Relaxed structures from a DFT study of these cases:
- an O vacancy near the interface of amorphous HfO2 on amorphous InGaZn4O7
- an O vacancy with added H near the interface of amorphous HfO2 on amorphous InGaZn4O7

They can include metastable forms and reference structures, such as a clean host or a free molecule. Learned potentials proposed many of the starting structures, and made any amorphous part.

A periodic cell (Ga11HHf40In11O156Zn44, charge +2, net moment 1 μB), relaxed in HSE06:
263
Lattice="11 0 0 0 11 0 0 0 26.5684" pbc="T T T"
O 4.639 8.537 0.047
Zn 10.021 0.799 0.22
O 0.035 7.233 0.502
O 3.057 6.433 0.553
In 1.448 2.582 0.828
Zn 7.392 7.161 1.044
O 6.942 9.092 0.979
O 2.116 9.916 0.994
O 6.221 5.597 1.2
Zn 3.066 8.315 1.341
Zn 5.659 1.957 1.436
O 1.372 4.547 1.448
O 5.244 0.031 1.54
O 10.617 1.877 1.805
In 7.841 10.762 1.945
Zn 4.406 5.76 1.956
Zn 3.31 0.053 2.078
Zn 10.242 7.729 2.22
O 7.468 1.797 2.423
O 5.024 3.559 2.386
O 2.487 1.807 2.459
Zn 5.588 9.095 2.477
O 8.804 4.282 2.629
Zn 6.804 4.382 2.652
O 8.432 7.298 2.745
Ga 9.136 2.519 2.757
O 4.304 7.739 2.77
Zn 1.409 5.181 3.242
Zn 0.821 1.849 3.632
O 3.349 5.47 3.659
O 0.052 6.476 3.667
O 6.894 9.937 3.713
In 3.575 3.218 3.763
O 10.269 9.106 3.848
O 3.853 10.556 3.93
In 8.916 5.731 4.142
Zn 5.604 0.233 4.409
O 9.882 1.898 4.402
O 1.591 3.516 4.408
Zn 8.214 8.688 4.425
Ga 3.663 7.135 4.464
O 2.165 8.327 4.535
Zn 10.049 10.922 4.548
O 6.95 4.892 4.567
Ga 0.385 7.917 4.785
O 1.166 0.298 5.045
O 4.924 2.107 4.962
Ga 2.634 10.039 5.142
Zn 6.295 3.375 5.483
O 8.2 7.187 5.654
O 4.987 7.414 5.676
O 9.927 4.941 5.843
Zn 0.918 4.644 5.941
O 8.851 10.437 6.015
Zn 9.485 3.037 6.07
Zn 6.433 6.149 6.081
O 2.176 6.009 6.424
O 5.92 10.894 6.383
Ga 1.099 1.318 6.617
O 10.996 7.933 6.56
Zn 4.591 1.361 6.745
O 7.69 2.417 6.681
Zn 5.289 9.011 6.739
O 3.254 9.553 6.829
Ga 7.626 0.507 6.877
O 0.344 2.945 6.923
O 5.289 4.509 6.877
In 9.399 6.547 7.308
Zn 10.096 9.579 7.29
O 2.777 1.152 7.354
Zn 3.62 5.263 7.473
Zn 1.864 7.548 7.633
O 0.091 0.242 7.719
O 7.572 5.521 7.96
O 6.301 8.341 8.321
In 6.521 3.667 8.414
Ga 2.633 10.441 8.428
O 5.188 2.034 8.485
O 7.693 0.257 8.689
Zn 0.599 3.866 8.717
O 10.622 5.553 8.726
O 9.325 8.39 8.691
O 1.466 9.039 8.849
O 2.56 4.119 8.915
O 3.471 6.866 8.875
Zn 3.273 2.335 9.211
Ga 0.25 0.895 9.443
Zn 4.602 8.34 9.425
Zn 5.758 0.512 9.514
O 4.197 10.247 9.532
In 6.718 6.445 9.597
O 2.053 0.742 9.798
In 7.655 9.339 9.762
O 10.732 2.562 9.873
O 5.338 4.88 10.012
In 10.849 8.889 10.192
Zn 8.262 1.363 10.392
O 7.361 3.121 10.375
In 3.294 5.467 10.437
O 10.124 10.837 10.375
Ga 10.255 5.885 10.468
O 6.058 7.982 10.823
O 8.405 6.096 10.872
O 0.486 7.128 11.04
O 6.905 10.997 11.04
O 4.029 2.105 11.051
Zn 5.569 3.33 11.338
O 8.886 8.85 11.45
In 3.399 0.007 11.48
Zn 8.412 4.25 11.634
O 10.424 4.548 11.742
Zn 10.812 2.619 11.836
O 1.685 9.85 11.927
O 2.289 4.601 12.092
O 3.714 6.901 12.06
Zn 2.062 7.977 12.051
Zn 9.377 10.603 12.194
O 9.1 1.609 12.254
Zn 2.771 2.677 12.483
Zn 8.259 7.37 12.521
Ga 5.168 7.97 12.511
O 4.732 9.751 12.53
Zn 6.376 10.792 12.899
Zn 0.59 5.515 13.047
O 5.169 4.031 13.123
O 1.022 1.837 13.165
O 6.485 7.05 13.444
O 3.784 0.976 13.458
Zn 3.549 5.202 13.528
Zn 1.062 10.838 13.548
O 8.199 4.123 13.575
O 6.576 1.62 13.742
O 1.393 7.254 13.71
Ga 8.293 2.287 13.815
O 9.548 6.698 13.844
O 10.218 10.033 13.834
Zn 6.485 5.07 14.051
Zn 10.722 8.176 14.268
O 7.175 9.627 14.273
O 3.03 3.25 14.459
Zn 4.073 10.367 14.647
Hf 4.879 2.271 14.662
O 0.022 4.374 14.675
O 4.487 8.388 14.768
O 2.101 10.014 15.02
O 9.311 1.535 15.137
Hf 1.198 2.825 15.09
Hf 9.32 5.324 15.334
O 3.169 5.931 15.31
Hf 8.754 10.382 15.345
Hf 2.548 7.86 15.358
Hf 6.506 7.903 15.503
O 7.322 5.966 15.633
O 5.293 3.884 15.918
O 4.823 0.774 16.052
O 0.628 7.958 16.091
O 8.481 8.4 16.082
O 8.296 3.818 16.244
O 0.853 1.314 16.285
O 7.589 0.484 16.578
O 10.283 10.064 16.578
O 2.014 3.542 16.854
Hf 3.587 4.809 16.947
O 5.349 6.549 16.98
O 5.889 9.101 17.041
Hf 1.313 10.389 16.992
O 9.85 6.07 17.14
Hf 8.846 2.09 17.175
O 2.867 8.783 17.205
Hf 6.7 4.724 17.366
Hf 10.09 8.09 17.379
Hf 5.889 0.069 17.686
O 10.343 3.525 18.04
Hf 4.463 7.938 18.182
O 10.167 1.041 18.349
O 7.327 2.83 18.286
O 3.043 6.202 18.295
O 2.079 0.583 18.392
Hf 1.034 2.286 18.373
O 4.963 4.24 18.415
O 0.329 9.385 18.624
O 7.747 5.833 18.775
O 8.788 8.655 18.887
O 7.507 0.203 19.039
O 4.685 9.886 18.985
O 5.17 1.466 19.216
Hf 9.64 5.086 19.164
O 2.346 3.717 19.329
O 0.434 6.843 19.386
Hf 9.412 10.59 19.546
O 5.703 7.426 19.776
Hf 4.259 3.213 20
Hf 1.959 5.631 20.027
Hf 7.728 7.62 20.214
Hf 7.242 1.942 20.254
O 8.68 3.617 20.344
Hf 1.178 8.723 20.31
O 0.635 2.022 20.465
O 2.899 7.562 20.512
Hf 4.401 10.928 20.616
O 10.972 4.64 20.733
O 9.002 1.074 20.859
O 9.114 6.422 20.906
O 10.996 10.348 21.012
O 5.962 3.371 21.076
O 2.474 10.197 21.063
O 3.433 1.668 21.165
O 3.678 4.98 21.173
O 8.465 9.498 21.278
O 6.202 0.493 21.433
Hf 10.026 2.701 21.516
Hf 4.784 7.355 21.612
Hf 1.653 0.904 21.806
O 4.834 9.391 21.921
O 0.246 8.045 22.031
O 6.824 7.968 22.1
O 1.484 5.859 22.288
Hf 10.323 5.802 22.391
O 5.914 5.869 22.518
O 7.939 2.51 22.673
Hf 9.958 9.908 22.727
Hf 6.72 10.002 22.673
O 10.885 1.14 22.93
O 1.92 3.061 22.934
Hf 6.619 4.057 22.902
Hf 3.042 4.632 23.081
O 10.418 3.857 23.192
O 3.647 7.145 23.284
O 8.426 5.463 23.394
Hf 1.595 7.575 23.522
O 4.721 3.486 23.592
O 8.399 10.866 23.58
O 9.015 8.243 23.663
O 2.358 0.657 23.837
Hf 7.235 7.057 23.987
O 5.856 0.582 24.216
O 0.352 9.396 24.294
Hf 0.633 2.406 24.453
O 0.075 6.598 24.457
O 6.286 8.906 24.48
Hf 7.743 1.517 24.581
Hf 4.099 1.846 24.764
O 2.497 5.661 24.797
O 7.317 3.581 24.924
Zn 9.247 4.129 24.871
O 5.75 6.073 25.094
O 2.47 8.424 25.129
O 9.591 1.987 25.226
Hf 4.066 7.088 25.412
O 2.469 2.83 25.546
Hf 9.95 8.067 25.47
Hf 2.012 10.373 25.537
O 0.092 4.059 25.728
O 3.877 0.081 25.818
O 8.306 7.036 25.841
O 0.828 0.955 26.056
Hf 5.748 10.178 26.077
O 5.196 2.607 26.234
Zn 6.039 4.403 26.195
H 8.656 10.102 26.245
O 7.462 0.395 26.325
Hf 1.16 5.661 26.379
O 9.579 9.849 26.475

A periodic cell (Ga11HHf40In11O156Zn44, charge +1), relaxed in HSE06:
263
Lattice="11 0 0 0 11 0 0 0 26.5684" pbc="T T T"
O 4.676 8.526 0.048
Zn 10.015 0.796 0.266
O 3.079 6.425 0.546
O 0.031 7.227 0.51
In 1.452 2.595 0.83
O 6.987 9.141 1.005
O 2.119 9.901 0.988
Zn 7.374 7.187 1.058
O 6.241 5.588 1.194
Zn 3.094 8.312 1.332
Zn 5.68 1.942 1.432
O 1.406 4.563 1.447
O 5.188 0.031 1.52
O 10.634 1.943 1.794
Zn 4.415 5.709 1.955
Zn 3.283 0.053 2.086
In 8.036 10.743 2.09
Zn 10.259 7.731 2.249
O 4.969 3.584 2.348
O 2.471 1.802 2.462
O 7.4 1.893 2.45
Zn 5.586 9.146 2.461
Zn 6.815 4.31 2.622
O 8.827 4.304 2.593
Ga 9.118 2.529 2.736
O 8.432 7.287 2.747
O 4.335 7.737 2.745
Zn 1.418 5.169 3.252
Zn 0.795 1.826 3.643
O 3.351 5.478 3.677
O 0.058 6.442 3.69
In 3.562 3.207 3.756
O 6.841 9.902 3.763
O 10.29 9.037 3.872
O 3.851 10.536 3.923
In 8.919 5.704 4.131
Zn 9.804 10.919 4.3
Zn 5.591 0.234 4.414
O 9.866 1.944 4.392
O 1.588 3.505 4.416
Ga 3.695 7.159 4.425
Zn 8.181 8.624 4.374
O 6.944 4.87 4.542
O 2.181 8.311 4.557
Ga 0.405 7.883 4.81
O 1.198 0.313 5.034
O 4.908 2.104 4.963
Ga 2.621 10.045 5.136
Zn 6.286 3.366 5.469
O 8.185 7.163 5.652
O 4.982 7.412 5.682
Zn 0.896 4.61 5.94
O 9.91 4.93 5.857
O 8.863 10.502 5.992
Zn 9.471 3.021 6.054
Zn 6.425 6.136 6.051
O 5.909 10.908 6.402
O 2.126 5.965 6.486
Ga 1.087 1.294 6.601
O 10.997 7.916 6.585
Zn 4.569 1.36 6.749
O 7.67 2.431 6.698
Zn 5.284 9.019 6.724
O 3.26 9.585 6.829
Ga 7.619 0.518 6.873
O 0.317 2.913 6.937
O 5.293 4.513 6.874
Zn 10.076 9.588 7.219
In 9.393 6.535 7.303
O 2.764 1.179 7.383
Zn 3.616 5.248 7.466
O 0.15 0.183 7.739
Zn 1.833 7.505 7.669
O 7.579 5.511 7.977
O 6.294 8.344 8.317
In 6.532 3.658 8.401
Ga 2.618 10.44 8.426
O 5.186 2.04 8.49
O 7.696 0.262 8.688
Zn 0.594 3.861 8.708
O 10.619 5.553 8.736
O 9.312 8.406 8.665
O 2.553 4.11 8.934
O 3.485 6.849 8.88
O 1.508 9 8.892
Zn 3.264 2.325 9.208
Ga 0.255 0.887 9.444
Zn 4.59 8.343 9.41
Zn 5.756 0.51 9.501
O 4.196 10.249 9.533
In 6.706 6.442 9.592
In 7.645 9.34 9.747
O 2.051 0.73 9.819
O 10.726 2.552 9.873
O 5.34 4.873 10.021
In 10.83 8.879 10.15
Zn 8.262 1.357 10.39
O 7.362 3.114 10.379
In 3.3 5.456 10.439
O 10.129 10.83 10.378
Ga 10.246 5.88 10.475
O 6.048 7.978 10.817
O 8.396 6.092 10.878
O 6.898 10.996 11.036
O 4.025 2.105 11.056
O 0.46 7.136 11.052
Zn 5.568 3.323 11.333
O 8.871 8.847 11.439
In 3.404 0.003 11.479
Zn 8.404 4.245 11.634
O 10.419 4.542 11.747
Zn 10.808 2.612 11.833
Zn 2.049 7.978 12.043
O 1.701 9.854 11.953
O 2.285 4.601 12.099
O 3.707 6.899 12.067
Zn 9.381 10.59 12.189
O 9.1 1.6 12.257
Zn 2.768 2.675 12.483
Zn 8.252 7.369 12.516
Ga 5.165 7.967 12.5
O 4.736 9.748 12.54
Zn 6.381 10.79 12.896
Zn 0.593 5.513 13.046
O 5.169 4.03 13.122
O 1.019 1.84 13.169
O 6.478 7.052 13.445
O 3.787 0.976 13.464
Zn 3.55 5.204 13.53
O 8.196 4.12 13.577
Zn 1.064 10.84 13.554
O 6.577 1.618 13.745
O 1.393 7.253 13.711
Ga 8.295 2.284 13.815
O 9.54 6.702 13.844
O 10.217 10.031 13.835
Zn 6.482 5.071 14.053
Zn 10.722 8.173 14.268
O 7.177 9.628 14.275
O 3.03 3.251 14.459
Zn 4.075 10.368 14.647
Hf 4.88 2.273 14.662
O 0.021 4.378 14.677
O 4.486 8.392 14.783
O 2.102 10.017 15.029
O 9.313 1.538 15.14
Hf 1.198 2.829 15.092
Hf 9.317 5.327 15.333
O 3.17 5.934 15.313
Hf 8.756 10.382 15.348
Hf 2.547 7.862 15.361
Hf 6.504 7.907 15.507
O 7.319 5.968 15.633
O 5.291 3.889 15.918
O 4.826 0.779 16.056
O 0.628 7.955 16.091
O 8.482 8.403 16.086
O 8.294 3.82 16.243
O 0.856 1.316 16.283
O 7.591 0.486 16.578
O 10.287 10.063 16.577
O 2.015 3.546 16.855
Hf 3.587 4.814 16.953
O 5.351 6.554 16.984
O 5.892 9.105 17.045
Hf 1.315 10.394 16.996
O 9.85 6.073 17.136
Hf 8.846 2.093 17.18
O 2.865 8.785 17.211
Hf 6.702 4.727 17.37
Hf 10.094 8.091 17.385
Hf 5.891 0.075 17.691
O 10.345 3.53 18.035
Hf 4.464 7.941 18.189
O 10.17 1.043 18.346
O 7.325 2.832 18.285
O 3.045 6.207 18.298
O 2.081 0.592 18.392
Hf 1.032 2.293 18.379
O 4.964 4.245 18.416
O 0.33 9.391 18.628
O 7.749 5.833 18.771
O 8.789 8.661 18.886
O 7.51 0.211 19.039
O 4.683 9.894 18.983
O 5.17 1.472 19.215
Hf 9.642 5.094 19.166
O 2.346 3.726 19.328
O 0.434 6.847 19.373
Hf 9.414 10.594 19.552
O 5.71 7.442 19.779
Hf 4.261 3.22 20.006
Hf 1.954 5.634 20.037
Hf 7.733 7.64 20.231
Hf 7.245 1.95 20.264
O 8.689 3.622 20.333
Hf 1.183 8.729 20.314
O 0.632 2.03 20.463
O 2.905 7.567 20.508
Hf 4.402 10.937 20.615
O 10.976 4.653 20.733
O 9.006 1.081 20.856
O 9.114 6.427 20.907
O 0 10.352 21.017
O 5.964 3.381 21.074
O 2.474 10.204 21.058
O 3.432 1.675 21.163
O 3.674 4.979 21.176
O 8.474 9.498 21.272
O 6.202 0.503 21.428
Hf 10.024 2.712 21.525
Hf 4.787 7.365 21.617
Hf 1.649 0.91 21.81
O 4.832 9.405 21.922
O 0.254 8.038 22.022
O 6.822 7.99 22.111
O 1.493 5.864 22.286
Hf 10.324 5.816 22.402
O 5.926 5.877 22.495
O 7.945 2.53 22.654
Hf 9.961 9.907 22.733
Hf 6.707 10.026 22.697
O 10.879 1.147 22.926
O 1.908 3.056 22.925
Hf 6.622 4.065 22.91
Hf 3.032 4.619 23.085
O 10.421 3.87 23.193
O 3.658 7.177 23.29
O 8.429 5.472 23.399
Hf 1.603 7.582 23.53
O 4.72 3.487 23.586
O 8.406 10.877 23.57
O 9.032 8.234 23.654
O 2.342 0.663 23.831
Hf 7.239 7.071 23.99
O 5.87 0.592 24.191
O 0.383 9.388 24.266
Hf 0.638 2.389 24.466
O 0.082 6.596 24.451
O 6.307 8.92 24.493
Hf 7.755 1.517 24.602
Hf 4.114 1.836 24.765
O 2.507 5.663 24.788
O 7.329 3.582 24.922
Zn 9.264 4.126 24.877
O 5.758 6.06 25.072
O 9.609 1.996 25.227
O 2.462 8.404 25.162
Hf 4.083 7.089 25.415
O 2.479 2.818 25.541
Hf 9.949 8.06 25.476
Hf 2.016 10.367 25.54
O 0.116 4.064 25.726
O 3.888 0.057 25.782
O 8.299 7.051 25.844
O 0.827 0.944 26.064
Hf 5.786 10.194 26.128
O 5.211 2.597 26.224
Zn 6.056 4.399 26.201
O 7.472 0.43 26.322
H 8.647 10.107 26.253
Hf 1.176 5.67 26.384
O 9.591 9.863 26.381

A periodic cell (Ga11HHf40In11O156Zn44, charge +1), relaxed in HSE06:
263
Lattice="11 0 0 0 11 0 0 0 26.5684" pbc="T T T"
O 4.545 8.619 0.003
Zn 10.126 0.663 0.251
O 3.12 6.414 0.561
O 10.962 7.151 0.598
In 1.273 2.777 0.857
O 6.859 9.106 0.965
Zn 7.36 7.202 1.099
O 2.081 9.948 1.071
O 6.238 5.606 1.244
Zn 3.025 8.335 1.32
Zn 5.631 2.006 1.442
O 5.205 0.089 1.519
O 1.422 4.692 1.454
H 9.536 10.682 1.802
In 7.763 10.802 1.811
O 10.59 1.955 1.856
Zn 3.259 0.143 2.036
Zn 4.405 5.767 1.965
Zn 10.238 7.728 2.287
O 7.45 1.796 2.443
O 2.451 1.913 2.414
O 5.025 3.593 2.431
Zn 5.532 9.193 2.487
O 8.782 4.302 2.706
Zn 6.792 4.415 2.705
Ga 9.097 2.534 2.799
O 8.412 7.347 2.802
O 4.296 7.787 2.757
Zn 1.418 5.252 3.267
Zn 0.795 1.891 3.618
O 3.356 5.515 3.699
O 0.041 6.505 3.742
O 6.934 10.021 3.664
In 3.542 3.245 3.766
O 10.271 9.135 3.918
O 3.866 10.607 3.899
In 8.883 5.773 4.196
Zn 5.627 0.292 4.389
O 9.849 1.886 4.436
O 1.556 3.562 4.409
Ga 3.69 7.198 4.447
Zn 8.19 8.738 4.444
O 6.919 4.931 4.621
O 2.174 8.363 4.589
Zn 10.089 10.934 4.643
Ga 0.392 7.95 4.844
O 1.19 0.353 5.047
O 4.89 2.142 4.985
Ga 2.662 10.091 5.13
Zn 6.247 3.413 5.524
O 8.171 7.237 5.695
O 4.985 7.469 5.689
Zn 0.869 4.663 5.948
O 9.88 4.958 5.885
Zn 9.455 3.049 6.092
Zn 6.407 6.189 6.13
O 8.841 10.453 6.063
O 5.929 10.922 6.36
O 2.113 5.992 6.512
Ga 1.105 1.356 6.628
O 10.973 7.945 6.609
O 7.665 2.442 6.709
Zn 4.575 1.348 6.758
Zn 5.284 9.053 6.773
O 3.301 9.687 6.828
Ga 7.612 0.533 6.909
O 0.317 2.964 6.931
O 5.268 4.546 6.927
In 9.367 6.578 7.346
Zn 10.079 9.59 7.348
O 2.763 1.23 7.407
Zn 3.586 5.264 7.52
O 0.107 0.248 7.713
Zn 1.766 7.478 7.741
O 7.553 5.544 8.003
In 6.505 3.679 8.448
O 6.279 8.364 8.354
Ga 2.616 10.462 8.444
O 5.188 2.036 8.491
O 7.666 0.265 8.716
Zn 0.591 3.897 8.723
O 10.642 5.604 8.735
O 9.328 8.405 8.748
O 3.452 6.871 8.92
O 1.456 9.05 8.854
O 2.546 4.127 8.97
Zn 3.265 2.34 9.224
Ga 0.224 0.915 9.435
Zn 4.581 8.352 9.469
Zn 5.71 0.537 9.58
In 6.695 6.463 9.643
O 4.159 10.253 9.577
O 2.017 0.742 9.828
O 10.666 2.579 9.82
In 7.65 9.351 9.798
O 5.335 4.882 10.065
In 10.89 8.938 10.272
Zn 8.243 1.348 10.411
O 7.346 3.114 10.397
O 10.095 10.868 10.377
In 3.294 5.482 10.493
Ga 10.251 5.925 10.477
O 8.404 6.113 10.886
O 6.032 7.998 10.862
O 4.054 2.07 11.046
O 0.487 7.142 11.071
O 6.873 10.992 11.066
Zn 5.56 3.317 11.38
O 8.898 8.876 11.484
In 3.328 10.972 11.526
Zn 8.414 4.253 11.621
O 10.416 4.549 11.708
Zn 10.768 2.617 11.778
O 1.6 9.811 11.95
O 2.292 4.589 12.117
O 3.7 6.898 12.101
Zn 2.044 7.956 12.151
Zn 9.421 10.617 12.238
O 9.074 1.593 12.275
Zn 2.755 2.656 12.423
Zn 8.289 7.39 12.545
Ga 5.153 7.946 12.582
O 4.705 9.734 12.589
Zn 6.369 10.777 12.925
O 1.018 1.824 12.999
Zn 0.573 5.435 13.064
O 5.15 4.002 13.179
O 6.534 7.029 13.426
O 3.731 0.939 13.466
O 8.187 4.095 13.553
Zn 3.491 5.105 13.646
Zn 1.056 10.859 13.697
O 6.543 1.608 13.772
Ga 8.268 2.264 13.841
O 1.399 7.116 13.771
O 9.553 6.663 13.865
O 10.211 9.978 13.878
Zn 6.496 5.082 13.973
Zn 10.753 8.121 14.301
O 7.163 9.596 14.287
O 2.975 3.196 14.415
O 10.95 4.263 14.636
Zn 4.086 10.269 14.611
Hf 4.823 2.227 14.688
O 4.522 8.211 14.738
O 2.194 9.749 14.92
Hf 1.153 2.691 14.991
O 9.303 1.517 15.159
Hf 9.293 5.255 15.317
Hf 2.587 7.713 15.408
Hf 8.74 10.329 15.368
O 3.12 5.761 15.471
Hf 6.511 7.84 15.529
O 7.281 5.892 15.607
O 0.969 0.885 15.678
O 4.792 0.681 16.032
O 5.14 3.765 16.05
O 0.649 7.968 16.13
O 8.474 8.34 16.095
O 8.223 3.765 16.228
O 7.548 0.466 16.553
O 10.234 9.995 16.637
O 1.884 3.295 16.81
Hf 1.308 10.245 16.867
O 5.422 6.548 17.033
O 5.888 9.08 17.038
Hf 3.434 4.614 17.133
O 9.843 6.012 17.102
Hf 8.771 2.067 17.19
O 2.904 8.701 17.206
Hf 6.641 4.71 17.373
Hf 10.091 8.018 17.417
Hf 5.862 0.044 17.675
O 10.301 3.494 18.043
O 1.978 0.599 18.153
Hf 4.492 7.89 18.206
O 10.184 1.015 18.258
O 7.291 2.834 18.316
O 3.051 6.175 18.375
Hf 0.957 2.251 18.467
O 4.947 4.245 18.507
O 0.357 9.317 18.623
O 7.751 5.811 18.766
O 8.795 8.626 18.914
O 7.534 0.221 19.007
O 4.678 9.861 18.978
O 5.155 1.442 19.223
O 2.383 3.736 19.204
Hf 9.646 5.082 19.173
O 0.382 6.731 19.326
Hf 9.421 10.577 19.515
O 5.682 7.411 19.854
Hf 4.261 3.198 20.085
Hf 1.932 5.58 20.124
Hf 7.266 1.944 20.27
Hf 7.72 7.603 20.255
Hf 1.154 8.677 20.328
O 0.617 1.944 20.447
O 8.711 3.596 20.359
Hf 4.413 10.925 20.603
O 2.846 7.476 20.65
O 9.037 1.076 20.827
O 10.986 4.612 20.772
O 9.071 6.365 20.928
O 2.475 10.166 20.987
O 10.985 10.295 20.989
O 6.003 3.401 21.07
O 3.399 1.625 21.17
O 3.582 4.806 21.279
O 8.44 9.5 21.272
O 6.217 0.519 21.439
Hf 10.049 2.711 21.561
Hf 4.768 7.368 21.699
Hf 1.619 0.829 21.853
O 0.177 7.863 21.95
O 4.901 9.407 21.865
O 6.854 7.927 22.162
O 1.501 5.793 22.371
Hf 10.315 5.837 22.432
O 5.785 5.871 22.64
O 7.95 2.539 22.694
O 1.635 2.947 22.656
Hf 9.965 9.935 22.727
Hf 6.745 10.001 22.658
O 10.797 1.087 22.924
Hf 6.581 4.056 22.928
Hf 2.874 4.354 23.209
O 10.36 3.873 23.272
O 3.674 7.638 23.415
O 4.719 3.368 23.515
O 8.402 5.523 23.452
Hf 1.634 7.6 23.505
O 8.388 10.894 23.566
O 9.073 8.324 23.737
O 0.739 9.493 23.781
O 2.259 0.74 23.87
Hf 7.264 7.109 24.095
O 5.839 0.622 24.243
Hf 0.62 2.382 24.415
O 0.052 6.618 24.478
O 6.293 8.957 24.481
Hf 7.778 1.51 24.615
O 2.564 5.756 24.706
Hf 4.074 1.78 24.779
Zn 9.256 4.127 24.937
O 2.516 3.132 25.033
O 7.306 3.579 24.972
O 5.766 6.142 25.196
O 9.63 1.946 25.303
Hf 4.062 7.147 25.401
O 2.069 8.204 25.448
Hf 10.031 8.094 25.533
Hf 1.763 10.302 25.598
O 3.77 0.02 25.768
O 0.158 4.085 25.791
O 8.318 7.182 25.933
Hf 5.693 10.222 26.044
O 1.024 1.19 26.138
O 10.601 9.904 26.09
Zn 5.999 4.416 26.224
O 7.391 0.474 26.344
O 5.044 2.669 26.279
Hf 1.224 5.796 26.334
